Relaxed structures from a DFT study of these cases:
- Mn in place of one W atom in the top plane of the W(110) surface
- Mn in place of one W atom 2.2 Å below the W(110) surface
- Mn in place of one W atom 4.4 Å below the W(110) surface

They can include metastable forms, forms that only their symmetry keeps from distorting, and reference structures, such as a clean host or a free molecule. Many lattices were held, and may come from another functional. Learned potentials proposed many of the starting structures, and made any amorphous part.

A slab (1 Mn and 47 W atoms, net moment 2.1 μB), relaxed in rev-vdW-DF2 with the first 16 atoms held:
48
Lattice="7.7703 0 0 -2.5901 7.3259 0 0 0 24.7" pbc="T T F"
W 0 0 5.5
W 2.59 0.916 5.5
W 5.18 1.831 5.5
W 0 2.747 5.5
W 2.59 3.663 5.5
W 5.18 4.579 5.5
W 0 5.494 5.5
W 2.59 6.41 5.5
W 3.885 0 7.743
W 6.475 0.916 7.743
W 1.295 1.831 7.743
W 3.885 2.747 7.743
W -1.295 3.663 7.743
W 1.295 4.579 7.743
W 3.885 5.494 7.743
W -1.295 6.41 7.743
W 0 0 9.991
W 2.59 0.916 9.987
W 5.18 1.832 9.987
W 0 2.747 9.991
W 2.591 3.663 9.987
W 5.18 4.579 9.987
W 0 5.494 9.991
W 2.59 6.41 9.991
W 3.885 0 12.227
W 6.475 0.916 12.229
W 1.295 1.832 12.227
W 3.885 2.747 12.232
W 6.475 3.662 12.227
W 1.295 4.578 12.229
W 3.885 5.494 12.227
W -1.295 6.41 12.226
W 7.764 0.004 14.47
W 2.579 0.9 14.486
W 5.178 1.833 14.479
W 0 2.747 14.486
W 2.592 3.661 14.479
W 5.191 4.594 14.486
W 0.006 5.49 14.47
W 2.59 6.41 14.486
W 3.887 0.006 16.633
W 6.481 0.912 16.632
W 1.3 1.836 16.633
W 3.885 2.747 16.638
W 6.47 3.658 16.633
W 1.289 4.582 16.632
W 3.882 5.488 16.633
Mn -1.296 6.41 16.576

A slab (1 Mn and 47 W atoms, net moment 2 μB), relaxed in rev-vdW-DF2 with the first 16 atoms held:
48
Lattice="7.7703 0 0 -2.5901 7.3259 0 0 0 24.7" pbc="T T F"
W 0 0 5.5
W 2.59 0.916 5.5
W 5.18 1.831 5.5
W 0 2.747 5.5
W 2.59 3.663 5.5
W 5.18 4.579 5.5
W 0 5.494 5.5
W 2.59 6.41 5.5
W 3.885 0 7.743
W 6.475 0.916 7.743
W 1.295 1.831 7.743
W 3.885 2.747 7.743
W -1.295 3.663 7.743
W 1.295 4.579 7.743
W 3.885 5.494 7.743
W -1.295 6.41 7.743
W 7.77 0 9.988
W 2.59 0.916 9.993
W 5.181 1.832 9.988
W 0 2.747 9.984
W 2.59 3.664 9.988
W 5.18 4.579 9.991
W 0 5.493 9.988
W 2.59 6.41 9.985
W 3.886 -0.001 12.222
W 6.475 0.915 12.222
W 1.295 1.831 12.222
W 3.893 2.758 12.231
W 6.468 3.668 12.231
W 1.295 4.578 12.222
W 3.893 5.489 12.231
W -1.303 6.399 12.231
Mn 5.18 4.578 14.43
W 2.59 0.915 14.459
W 5.182 1.853 14.467
W -0.016 2.758 14.46
W 2.61 3.671 14.467
W -0.02 5.486 14.468
W 2.607 6.398 14.459
W 5.179 7.304 14.467
W 6.476 0.915 16.621
W 1.293 1.832 16.609
W 3.902 2.77 16.597
W -1.296 3.663 16.605
W 1.296 4.578 16.621
W 3.887 5.492 16.604
W -1.311 6.385 16.597
W 1.298 7.324 16.61

A slab (1 Mn and 47 W atoms, net moment 2.1 μB), relaxed in rev-vdW-DF2 with the first 16 atoms held:
48
Lattice="7.7703 0 0 -2.5901 7.3259 0 0 0 24.7" pbc="T T F"
W 0 0 5.5
W 2.59 0.916 5.5
W 5.18 1.831 5.5
W 0 2.747 5.5
W 2.59 3.663 5.5
W 5.18 4.579 5.5
W 0 5.494 5.5
W 2.59 6.41 5.5
W 3.885 0 7.743
W 6.475 0.916 7.743
W 1.295 1.831 7.743
W 3.885 2.747 7.743
W -1.295 3.663 7.743
W 1.295 4.579 7.743
W 3.885 5.494 7.743
W -1.295 6.41 7.743
W 2.581 0.903 9.995
W 5.18 1.831 9.982
W 0 2.747 9.984
W 2.59 3.662 9.982
W 5.189 4.591 9.995
W -0.005 5.498 9.994
W 2.59 6.41 9.984
W -2.585 7.322 9.994
W 6.487 0.907 12.208
W 1.294 1.817 12.21
W 3.885 2.747 12.208
W -1.294 3.677 12.21
W 1.283 4.587 12.208
W 3.898 5.5 12.21
Mn -1.295 6.41 12.197
W 1.282 7.32 12.21
W 2.581 0.903 14.435
W 0 2.746 14.447
W 5.188 4.59 14.435
W -0.007 5.498 14.436
W 2.59 6.409 14.447
W -2.584 7.321 14.436
W 5.18 1.831 14.452
W 2.59 3.662 14.452
W 6.478 0.912 16.615
W 1.292 1.828 16.608
W 3.885 2.746 16.603
W -1.292 3.664 16.608
W 1.291 4.58 16.615
W 3.886 5.497 16.608
W -1.295 6.409 16.605
W 1.293 7.322 16.608
